Relaxed structures: Ta4Nb7

Biaxial strain was applied to Ta4Nb7 in the (001) plane. Positive strain is tensile. Indices refer to the conventional cell of the ordered crystal (P-1). On the cubic axes of the simpler crystal in which Nb and Ta aren't told apart, (001) is of the type {321}. The atoms and the rest of the lattice relaxed, so that the only stress is the imposed one.

Ta4Nb7 (P-1), relaxed in PBEsol (VASP):
{"group": "P-1", "cell": {"a": 2.844, "b": 7.124, "c": 9.677, "alpha": 92.02, "beta": 95.64, "gamma": 97.69}, "sites": [["Nb", "1a", 0, 0, 0], ["Nb", "2i", 0.2873, 0.4549, 0.3632], ["Nb", "2i", 0.3679, 0.2727, 0.8179], ["Nb", "2i", 0.4495, 0.0914, 0.2729], ["Ta", "2i", 0.0972, 0.8185, 0.4544], ["Ta", "2i", 0.1865, 0.6364, 0.9092]]}

Ta4Nb7 (P-1), -0.5% biaxial strain in the (001) plane, relaxed in r2SCAN (VASP):
{"group": "P-1", "cell": {"a": 2.854, "b": 7.154, "c": 9.837, "alpha": 92.32, "beta": 95.6, "gamma": 97.7}, "sites": [["Nb", "1a", 0, 0, 0], ["Nb", "2i", 0.2901, 0.4546, 0.3629], ["Nb", "2i", 0.3691, 0.2727, 0.8178], ["Nb", "2i", 0.4489, 0.0917, 0.2732], ["Ta", "2i", 0.0992, 0.8187, 0.4545], ["Ta", "2i", 0.187, 0.6362, 0.9094]]}

Ta4Nb7 (P-1), -0.5% biaxial strain in the (001) plane, relaxed in PBEsol (VASP):
{"group": "P-1", "cell": {"a": 2.829, "b": 7.088, "c": 9.744, "alpha": 92.01, "beta": 95.6, "gamma": 97.69}, "sites": [["Nb", "1a", 0, 0, 0], ["Nb", "2i", 0.2875, 0.4548, 0.3631], ["Nb", "2i", 0.3681, 0.2726, 0.8179], ["Nb", "2i", 0.4498, 0.0914, 0.273], ["Ta", "2i", 0.0975, 0.8184, 0.4545], ["Ta", "2i", 0.1865, 0.6364, 0.9092]]}

Ta4Nb7 (P-1), -1% biaxial strain in the (001) plane, relaxed in r2SCAN (VASP):
{"group": "P-1", "cell": {"a": 2.84, "b": 7.118, "c": 9.899, "alpha": 92.33, "beta": 95.53, "gamma": 97.7}, "sites": [["Nb", "1a", 0, 0, 0], ["Nb", "2i", 0.2899, 0.4544, 0.3627], ["Nb", "2i", 0.369, 0.2725, 0.8178], ["Nb", "2i", 0.4493, 0.0917, 0.2734], ["Ta", "2i", 0.0992, 0.8185, 0.4546], ["Ta", "2i", 0.1869, 0.6363, 0.9095]]}

Ta4Nb7 (P-1), -1% biaxial strain in the (001) plane, relaxed in PBEsol (VASP):
{"group": "P-1", "cell": {"a": 2.815, "b": 7.052, "c": 9.813, "alpha": 92.06, "beta": 95.55, "gamma": 97.69}, "sites": [["Nb", "1a", 0, 0, 0], ["Nb", "2i", 0.2875, 0.4547, 0.3629], ["Nb", "2i", 0.3682, 0.2724, 0.8179], ["Nb", "2i", 0.4501, 0.0914, 0.2732], ["Ta", "2i", 0.0976, 0.8182, 0.4545], ["Ta", "2i", 0.1864, 0.6364, 0.9093]]}

Ta4Nb7 (P-1), -1.5% biaxial strain in the (001) plane, relaxed in r2SCAN (VASP):
{"group": "P-1", "cell": {"a": 2.826, "b": 7.082, "c": 9.964, "alpha": 92.34, "beta": 95.42, "gamma": 97.7}, "sites": [["Nb", "1a", 0, 0, 0], ["Nb", "2i", 0.2897, 0.4543, 0.3626], ["Nb", "2i", 0.3688, 0.2723, 0.8179], ["Nb", "2i", 0.4498, 0.0917, 0.2737], ["Ta", "2i", 0.0992, 0.8182, 0.4546], ["Ta", "2i", 0.1869, 0.6364, 0.9096]]}

Ta4Nb7 (P-1), -1.5% biaxial strain in the (001) plane, relaxed in PBEsol (VASP):
{"group": "P-1", "cell": {"a": 2.801, "b": 7.017, "c": 9.876, "alpha": 92.06, "beta": 95.45, "gamma": 97.69}, "sites": [["Nb", "1a", 0, 0, 0], ["Nb", "2i", 0.2874, 0.4545, 0.3628], ["Nb", "2i", 0.3682, 0.2722, 0.8179], ["Nb", "2i", 0.4505, 0.0915, 0.2733], ["Ta", "2i", 0.0975, 0.818, 0.4545], ["Ta", "2i", 0.1865, 0.6364, 0.9093]]}

Ta4Nb7 (P-1), -1.5% biaxial strain in the (001) plane, other dimensions held, relaxed in r2SCAN (VASP):
{"group": "P-1", "cell": {"a": 2.826, "b": 7.082, "c": 9.768, "alpha": 92.22, "beta": 95.56, "gamma": 97.7}, "sites": [["Nb", "1a", 0, 0, 0], ["Nb", "2i", 0.2898, 0.4547, 0.3629], ["Nb", "2i", 0.3689, 0.2725, 0.8178], ["Nb", "2i", 0.4492, 0.0916, 0.2731], ["Ta", "2i", 0.0988, 0.8185, 0.4545], ["Ta", "2i", 0.187, 0.6364, 0.9094]]}

Ta4Nb7 (P-1), -1.5% biaxial strain in the (001) plane, other dimensions held, relaxed in PBEsol (VASP):
{"group": "P-1", "cell": {"a": 2.801, "b": 7.017, "c": 9.674, "alpha": 91.98, "beta": 95.55, "gamma": 97.69}, "sites": [["Nb", "1a", 0, 0, 0], ["Nb", "2i", 0.2874, 0.4548, 0.3631], ["Nb", "2i", 0.3681, 0.2724, 0.8179], ["Nb", "2i", 0.4499, 0.0913, 0.2729], ["Ta", "2i", 0.0973, 0.8182, 0.4544], ["Ta", "2i", 0.1866, 0.6365, 0.9092]]}
